Relaxed surfaces of Mn3As2O8 (P21/c)

Miller indices refer to the conventional cell with roughly a = 6.3 Å, b = 5.0 Å, c = 10.8 Å, beta = 90.5°. A slab's termination, or an adsorbate's site, needn't be the most stable one. Unless it was free, the lattice is the bulk crystal's, which may come from another functional.

A (100) slab (8 As, 12 Mn and 32 O atoms), relaxed in r2SCAN+U:
52
Lattice="5.0627 0 0 0 10.9036 0 0 0 25.9978" pbc="T T F"
O 3.438 2.216 7.226
O 4.157 7.667 7.226
As 2.805 1.163 8.344
O 4.225 5.01 8.316
As 4.79 6.614 8.344
O 3.369 10.462 8.315
Mn 4.973 3.051 8.402
Mn 2.621 8.502 8.402
O 1.12 1.23 8.479
O 1.412 6.681 8.479
O 3.651 1.716 9.786
O 3.944 7.168 9.786
Mn 2.574 5.45 9.856
Mn 5.021 10.901 9.856
O 1.186 3.7 10.028
O 1.346 9.152 10.027
O 3.749 4.263 11.253
O 3.845 9.715 11.253
O 1.551 0.48 11.42
As 0.358 4.362 11.399
O 0.981 5.931 11.42
As 2.174 9.814 11.399
Mn 2.594 2.361 11.539
Mn 5.001 7.813 11.539
O 0.974 3.387 12.631
O 1.558 8.838 12.631
O 3.505 1.88 13.367
O 4.089 7.332 13.367
Mn 0.062 2.905 14.459
Mn 2.469 8.357 14.459
As 2.889 0.905 14.599
O 4.082 4.787 14.578
As 4.705 6.357 14.599
O 3.512 10.239 14.578
O 1.217 1.004 14.745
O 1.313 6.456 14.745
O 3.717 1.566 15.971
O 3.877 7.018 15.97
Mn 2.489 5.269 16.141
Mn 0.042 10.721 16.142
O 1.119 3.55 16.211
O 1.412 9.002 16.211
O 3.651 4.037 17.519
O 3.942 9.489 17.519
Mn 2.441 2.216 17.596
Mn 0.089 7.668 17.596
O 1.693 0.257 17.683
As 0.273 4.104 17.654
O 0.838 5.708 17.682
As 2.258 9.556 17.654
O 0.906 3.051 18.772
O 1.625 8.503 18.772

A (10-2) slab (12 As, 18 Mn and 48 O atoms), relaxed in r2SCAN+U:
78
Lattice="5.0627 0 0 0 16.7927 0 0 0 25.0908" pbc="T T F"
O 3.444 8.127 7.132
O 4.149 16.523 7.132
O 1.176 5.748 7.356
O 1.355 14.144 7.355
Mn 5.008 4.092 7.809
Mn 2.585 12.488 7.808
O 4.098 2.379 8.043
O 3.495 10.775 8.044
As 4.745 0.809 8.245
Mn 0.012 7.403 8.227
As 2.849 9.205 8.246
Mn 2.519 15.799 8.225
O 1.364 0.868 8.352
O 1.167 9.264 8.353
O 3.796 5.569 8.575
O 3.797 13.965 8.574
As 2.131 5.502 8.761
As 0.399 13.899 8.76
O 1.59 3.933 9.152
O 0.941 12.329 9.151
O 3.927 0.377 9.712
O 3.667 8.773 9.712
Mn 2.518 2.131 9.751
O 1.552 6.706 9.789
Mn 0.013 10.528 9.752
O 0.978 15.103 9.787
O 3.522 3.363 11.194
O 4.072 11.759 11.194
Mn 2.602 7.75 11.338
Mn 4.992 16.147 11.338
O 1.354 1.23 11.351
O 1.177 9.626 11.351
O 3.507 6.023 12.143
O 4.087 14.419 12.142
As 2.881 4.469 12.313
As 4.713 12.865 12.312
Mn 0 2.584 12.545
O 1.209 4.421 12.451
Mn 2.531 10.98 12.545
O 1.323 12.817 12.45
O 3.854 0.747 12.64
O 3.74 9.144 12.64
As 2.182 0.699 12.778
As 0.35 9.095 12.778
O 0.975 7.541 12.949
O 1.556 15.938 12.948
O 3.709 3.938 13.74
O 3.886 12.334 13.74
Mn 0.071 5.814 13.753
Mn 2.461 14.21 13.752
O 1.541 1.805 13.897
O 0.99 10.201 13.897
Mn 2.545 3.037 15.339
O 4.084 6.858 15.304
Mn 5.049 11.433 15.339
O 3.511 15.254 15.302
O 1.136 4.791 15.379
O 1.396 13.187 15.378
O 3.473 1.236 15.939
O 4.122 9.632 15.94
As 4.663 8.062 16.331
As 2.932 16.458 16.33
O 1.266 7.996 16.517
O 1.267 16.392 16.515
O 3.699 4.3 16.739
O 3.896 12.696 16.738
As 0.318 4.359 16.846
As 2.214 12.756 16.845
Mn 2.544 6.161 16.865
Mn 5.051 14.558 16.864
O 0.965 2.789 17.048
O 1.567 11.185 17.047
Mn 0.055 1.076 17.282
Mn 2.477 9.473 17.283
O 3.708 7.817 17.736
O 3.887 16.213 17.734
O 0.913 5.438 17.959
O 1.619 13.834 17.959

A (10-1) slab (8 As, 12 Mn and 32 O atoms), relaxed in r2SCAN+U:
52
Lattice="5.0627 0 0 0 12.7155 0 0 0 25.3864" pbc="T T F"
O 3.405 9.974 7.09
O 3.41 0.121 7.504
As 2.827 11.319 7.892
O 1.136 11.298 8.035
O 1.127 7.692 8.11
Mn 4.999 9.526 8.354
Mn 5.001 0.099 8.878
Mn 4.973 6.248 9.016
O 3.746 7.857 9.276
O 3.67 11.11 9.449
As 2.087 7.869 9.52
O 4.227 1.865 9.789
O 4.15 4.645 9.83
O 1.51 9.272 10.223
O 1.587 6.439 10.328
As 4.822 3.253 10.525
O 1.228 12.663 10.641
O 1.432 3.31 10.653
Mn 2.61 1.527 11.297
Mn 2.641 10.764 11.251
Mn 2.558 5.017 11.506
O 3.978 3.244 12.034
O 3.801 12.593 12.02
As 0.411 12.583 12.164
O 3.584 6.574 12.511
O 3.564 9.408 12.587
O 1.033 11.157 12.803
O 1.053 1.277 12.878
As 2.942 7.983 13.226
O 1.447 4.607 13.356
O 1.27 7.973 13.369
Mn 0.027 2.834 13.884
Mn 0.079 6.325 14.094
Mn 0.109 9.801 14.139
O 3.963 4.541 14.737
O 3.759 7.902 14.749
As 2.29 4.598 14.865
O 4.118 1.411 15.061
O 4.041 11.294 15.166
O 1.618 3.205 15.559
O 1.695 5.986 15.602
O 1.138 9.454 15.941
As 4.618 12.697 15.869
O 1.215 12.709 16.112
Mn 2.441 1.602 16.373
Mn 2.469 7.751 16.513
Mn 2.467 11.04 17.036
O 3.658 0.159 17.279
O 3.666 9.269 17.353
As 0.295 9.247 17.498
O 0.878 7.73 17.887
O 0.873 10.593 18.298
